Relaxed structures from a DFT study of gaseous GaF2Cl; name: chlorodifluorogallium

They can include metastable forms and fragments. An ion may have rearranged or come apart. Learned potentials proposed many of the starting structures.

The cation of GaF2Cl (1 Cl, 2 F and 1 Ga atoms, charge +1, doublet), relaxed in ωB97X-D3(BJ):
4
pbc="F F F"
Ga 0.188 0.158 -0.322
F 0.239 -1.137 -1.405
F 0.495 1.745 0.168
Cl -0.921 -0.765 1.559

The anion of GaF2Cl (1 Cl, 2 F and 1 Ga atoms, charge -1, doublet), relaxed in ωB97X-D3(BJ):
4
pbc="F F F"
Ga -0.457 -0.042 -0.324
F 0.876 -0.921 -1.197
F 0.016 1.716 -0.308
Cl -0.435 -0.754 1.83
